Relaxed structures: I4/mmm Gd2BiO2(001) on Fm-3m BaO(100)

5 cells of Gd2BiO2(001) on 5 of BaO(100), with [210] along [01-3]; the film is strained by +0.5% and +0.5% in the plane and −0.2% along its normal. The learned potential PET-MAD placed the film on the substrate, for up to three pairs of terminations. DFT then relaxed up to 6 Å on each side of the interface, with the rest of the substrate held and the rest of the film rigid, and the same atoms of each slab alone.

The interface (35 Ba, 10 Bi, 20 Gd and 55 O atoms), relaxed in r2SCAN+rVV10:
120
Lattice="3.9007 7.8013 0 -7.8013 3.9007 0 0 0 44.8" pbc="T T F"
Ba -3.901 3.9 7.027
Ba 0 3.9 7.027
Ba -3.901 7.8 7.027
Ba -0.001 7.8 7.027
Ba 3.9 7.8 7.027
O -1.955 1.942 7.165
O -5.856 5.843 7.165
O -1.955 5.843 7.165
O 1.946 5.843 7.165
O -1.955 9.743 7.165
O -0.007 0.004 9.698
O -3.908 3.905 9.698
O -0.007 3.905 9.698
O -3.908 7.806 9.698
O -0.007 7.806 9.698
Ba -1.947 1.954 9.757
Ba -5.848 5.855 9.757
Ba -1.947 5.855 9.757
Ba 1.953 5.855 9.757
Ba -1.947 9.755 9.757
Ba 0 0 12.537
O -1.95 1.95 12.537
Ba -3.901 3.901 12.537
Ba 0 3.901 12.537
O -5.851 5.851 12.537
O -1.95 5.851 12.537
O 1.95 5.851 12.537
Ba -3.901 7.801 12.537
Ba 0 7.801 12.537
O -1.95 9.752 12.537
O 0 0 15.295
Ba -1.95 1.95 15.295
O -3.901 3.901 15.295
O 0 3.901 15.295
Ba -5.851 5.851 15.295
Ba -1.95 5.851 15.295
Ba 1.95 5.851 15.295
O -3.901 7.801 15.295
O 0 7.801 15.295
Ba -1.95 9.752 15.295
Ba 0 0 18.053
O -1.95 1.95 18.053
Ba -3.901 3.901 18.053
Ba 0 3.901 18.053
O -5.851 5.851 18.053
O -1.95 5.851 18.053
O 1.95 5.851 18.053
Ba -3.901 7.801 18.053
Ba 0 7.801 18.053
O -1.95 9.752 18.053
Ba -5.843 5.843 20.737
Ba -1.953 1.937 20.816
Ba -1.93 5.846 20.84
Ba 1.941 5.828 20.83
Ba -1.918 9.711 20.82
O 0.072 3.841 20.9
O -7.744 3.95 20.854
O -3.967 3.932 20.891
O -3.931 7.722 20.926
O 0.016 7.78 20.874
O -1.961 1.996 23.326
O -2.015 9.743 23.344
O -1.983 5.782 23.356
O 2.003 5.821 23.357
Ba -3.947 11.603 23.547
Ba -3.835 3.807 23.628
Ba -0.084 3.959 23.681
Ba 0.067 7.776 23.719
Ba -3.783 7.853 23.665
O -5.942 5.75 24.547
Bi -6.094 5.565 26.648
Bi -1.918 8.175 26.895
Bi -3.27 2.438 26.96
Bi -0.33 5.411 27.033
Bi 2.838 7.819 26.954
Gd -5.972 3.118 29.241
Gd -5.275 8.731 29.216
Gd -0.628 2.428 29.29
Gd -2.789 5.524 29.268
Gd 0.242 7.874 29.391
O 1.02 3.59 30.322
O -4.443 4.365 30.312
O -7.147 4.759 30.311
O -4.079 7.104 30.255
O -3.674 9.821 30.346
O -2.093 1.265 30.509
O -1.725 3.983 30.462
O 1.444 6.304 30.471
O -1.334 6.685 30.502
O -0.961 9.435 30.487
Gd -5.604 5.929 31.431
Gd -0.127 5.119 31.549
Gd 3.024 7.498 31.52
Gd -2.555 8.249 31.507
Gd -3.305 2.833 31.554
Bi -0.543 2.415 33.715
Bi -6.004 3.195 33.715
Bi -2.883 5.535 33.715
Bi 0.237 7.876 33.715
Bi -5.224 8.656 33.715
Gd -3.271 2.804 35.756
Gd -0.151 5.144 35.756
Gd -5.612 5.924 35.756
Gd 2.97 7.485 35.756
Gd -2.491 8.265 35.756
O -2.099 1.244 36.976
O 1.022 3.585 36.976
O -1.707 3.976 36.976
O -4.439 4.365 36.976
O -7.168 4.756 36.976
O 1.414 6.317 36.976
O -1.318 6.705 36.976
O -4.047 7.097 36.976
O -0.927 9.437 36.976
O -3.659 9.826 36.976
Gd -0.538 2.415 37.914
Gd -5.999 3.196 37.914
Gd -2.878 5.536 37.914
Gd 0.242 7.876 37.914
Gd -5.219 8.656 37.914

The strained slab of I4/mmm Gd2BiO2(001) alone (10 Bi, 20 Gd and 20 O atoms), relaxed in r2SCAN+rVV10:
50
Lattice="3.9007 7.8013 0 -7.8013 3.9007 0 0 0 25.6" pbc="T T F"
Bi -0.794 0.48 7.15
Bi -2.794 2.89 7.227
Bi -0.629 5.123 7.207
Bi -2.226 7.724 7.34
Bi -5.842 5.752 7.376
Gd -5.208 8.509 9.634
Gd -5.962 3.201 9.661
Gd 0.246 7.842 9.673
Gd -0.517 2.383 9.813
Gd -2.856 5.48 9.775
O 1.437 6.237 10.718
O -3.649 9.764 10.701
O -0.904 9.406 10.787
O -2.095 1.18 10.871
O 1.071 3.553 10.88
O -1.689 3.944 10.931
O -4.438 4.297 10.864
O -7.141 4.681 10.884
O -1.281 6.677 10.874
O -4.047 7.049 10.859
Gd 2.981 7.381 11.895
Gd -2.474 8.255 11.903
Gd -3.267 2.739 11.975
Gd -0.098 5.13 11.964
Gd -5.589 5.865 11.985
Bi -0.525 2.372 14.154
Bi -5.986 3.152 14.154
Bi -2.866 5.493 14.154
Bi 0.255 7.833 14.154
Bi -5.206 8.613 14.154
Gd -3.253 2.761 16.194
Gd -0.133 5.102 16.194
Gd -5.594 5.882 16.194
Gd 2.988 7.442 16.194
Gd -2.473 8.222 16.194
O -2.081 1.202 17.414
O 1.04 3.542 17.414
O -1.689 3.934 17.414
O -4.421 4.322 17.414
O -7.15 4.714 17.414
O 1.431 6.274 17.414
O -1.301 6.663 17.414
O -4.03 7.054 17.414
O -0.909 9.395 17.414
O -3.641 9.783 17.414
Gd -0.52 2.373 18.352
Gd -5.981 3.153 18.352
Gd -2.861 5.494 18.352
Gd 0.26 7.834 18.352
Gd -5.201 8.614 18.352

The interface (35 Ba, 10 Bi, 20 Gd and 55 O atoms), relaxed in r2SCAN+rVV10:
120
Lattice="3.9007 7.8013 0 -7.8013 3.9007 0 0 0 44.8" pbc="T T F"
Ba -3.901 3.9 6.898
Ba 0 3.9 6.898
Ba -3.901 7.8 6.898
Ba -0.001 7.8 6.898
Ba 3.9 7.8 6.898
O -1.955 1.942 7.036
O -5.856 5.843 7.036
O -1.955 5.843 7.036
O 1.946 5.843 7.036
O -1.955 9.743 7.036
O -0.007 0.004 9.569
Ba -1.947 1.954 9.628
O -3.908 3.905 9.569
O -0.007 3.905 9.569
Ba -5.848 5.855 9.628
Ba -1.947 5.855 9.628
Ba 1.953 5.855 9.628
O -3.908 7.806 9.569
O -0.007 7.806 9.569
Ba -1.947 9.755 9.628
Ba 0 0 12.408
O -1.95 1.95 12.408
Ba -3.901 3.901 12.408
Ba 0 3.901 12.408
O -5.851 5.851 12.408
O -1.95 5.851 12.408
O 1.95 5.851 12.408
Ba -3.901 7.801 12.408
Ba 0 7.801 12.408
O -1.95 9.752 12.408
O 0 0 15.166
Ba -1.95 1.95 15.166
O -3.901 3.901 15.166
O 0 3.901 15.166
Ba -5.851 5.851 15.166
Ba -1.95 5.851 15.166
Ba 1.95 5.851 15.166
O -3.901 7.801 15.166
O 0 7.801 15.166
Ba -1.95 9.752 15.166
Ba 0 0 17.924
O -1.95 1.95 17.924
Ba -3.901 3.901 17.924
Ba 0 3.901 17.924
O -5.851 5.851 17.924
O -1.95 5.851 17.924
O 1.95 5.851 17.924
Ba -3.901 7.801 17.924
Ba 0 7.801 17.924
O -1.95 9.752 17.924
Ba -1.946 1.988 20.566
Ba 1.941 5.81 20.646
Ba -1.973 5.873 20.614
Ba -2.012 9.777 20.559
O -3.858 3.873 20.739
Ba -5.855 5.93 20.655
O 3.85 7.82 20.734
O -0.106 3.919 20.795
O -3.835 7.838 20.821
O -0.066 7.848 20.761
O -5.745 5.577 23.08
O 1.933 5.872 23.173
Ba -0.025 0.146 23.433
Ba 0.336 7.864 23.436
Ba -4.309 3.667 23.487
Ba -4.036 7.845 23.573
Ba -0.112 4.147 23.651
O -1.789 1.799 24.515
O -2.472 10.034 24.58
O -1.002 6.349 24.733
Gd -1.538 1.635 26.765
Gd -2.997 10.112 26.797
Gd -0.803 6.917 26.863
Gd 1.641 3.866 27.1
Gd -3.868 4.761 27.081
O 3.556 7.813 27.722
O 0.818 8.199 27.735
O 0.015 2.713 27.948
O -2.68 3.132 27.903
O -5.425 3.493 27.919
O -1.899 8.567 27.877
O -4.588 8.999 27.924
O 0.424 5.458 27.952
O -2.297 5.865 28.056
O -5.03 6.241 28.142
Gd 2.013 6.7 29.032
Gd -6.666 5.008 29.144
Gd -0.327 9.71 29.08
Gd -1.123 4.266 29.197
Gd -3.426 7.481 29.225
Bi -1.517 1.563 31.233
Bi 1.604 3.903 31.233
Bi -3.857 4.683 31.233
Bi -0.737 7.024 31.233
Bi -3.077 10.144 31.233
Gd -1.133 4.292 33.432
Gd -6.594 5.072 33.432
Gd 1.988 6.632 33.432
Gd -3.473 7.413 33.432
Gd -0.353 9.753 33.432
O 0.04 2.73 34.505
O -2.689 3.12 34.504
O -5.421 3.51 34.505
O 0.431 5.461 34.504
O -2.3 5.85 34.505
O -5.029 6.241 34.504
O 3.552 7.801 34.504
O 0.82 8.191 34.505
O -1.909 8.581 34.504
O -4.641 8.971 34.505
Gd -1.521 1.557 35.6
Gd 1.6 3.897 35.6
Gd -3.861 4.678 35.6
Gd -0.741 7.018 35.6
Gd -3.081 10.139 35.6
Bi -1.131 4.3 38.059
Bi -6.592 5.08 38.059
Bi 1.99 6.641 38.059
Bi -3.471 7.421 38.059
Bi -0.351 9.761 38.059

The strained slab of I4/mmm Gd2BiO2(001) alone (10 Bi, 20 Gd and 20 O atoms), relaxed in r2SCAN+rVV10:
50
Lattice="3.9007 7.8013 0 -7.8013 3.9007 0 0 0 25.6" pbc="T T F"
Gd -1.533 1.585 7.175
Gd 1.587 3.925 7.175
Gd -3.874 4.705 7.175
Gd -0.753 7.046 7.175
Gd -3.094 10.166 7.175
O 0.027 2.755 8.179
O -2.704 3.145 8.179
O -5.434 3.535 8.179
O 0.417 5.486 8.179
O -2.314 5.876 8.179
O -5.044 6.266 8.179
O 3.538 7.826 8.179
O 0.807 8.216 8.179
O -1.923 8.606 8.179
O -4.654 8.996 8.179
Gd -1.143 4.315 9.409
Gd -6.604 5.096 9.409
Gd 1.977 6.656 9.409
Gd -3.484 7.436 9.409
Gd -0.363 9.776 9.409
Bi -1.535 1.585 11.488
Bi 1.586 3.926 11.488
Bi -3.875 4.706 11.488
Bi -0.755 7.046 11.488
Bi -3.095 10.167 11.488
Gd -1.151 4.315 13.687
Gd -6.612 5.095 13.687
Gd 1.97 6.655 13.687
Gd -3.491 7.435 13.687
Gd -0.371 9.775 13.687
O 0.022 2.752 14.76
O -2.707 3.143 14.759
O -5.439 3.533 14.76
O 0.413 5.484 14.759
O -2.318 5.873 14.76
O -5.047 6.264 14.759
O 3.534 7.824 14.759
O 0.802 8.213 14.76
O -1.927 8.604 14.759
O -4.659 8.993 14.76
Gd -1.539 1.58 15.855
Gd 1.582 3.92 15.855
Gd -3.879 4.7 15.855
Gd -0.759 7.04 15.855
Gd -3.099 10.161 15.855
Bi -1.149 4.323 18.314
Bi -6.61 5.103 18.314
Bi 1.972 6.663 18.314
Bi -3.489 7.443 18.314
Bi -0.369 9.784 18.314
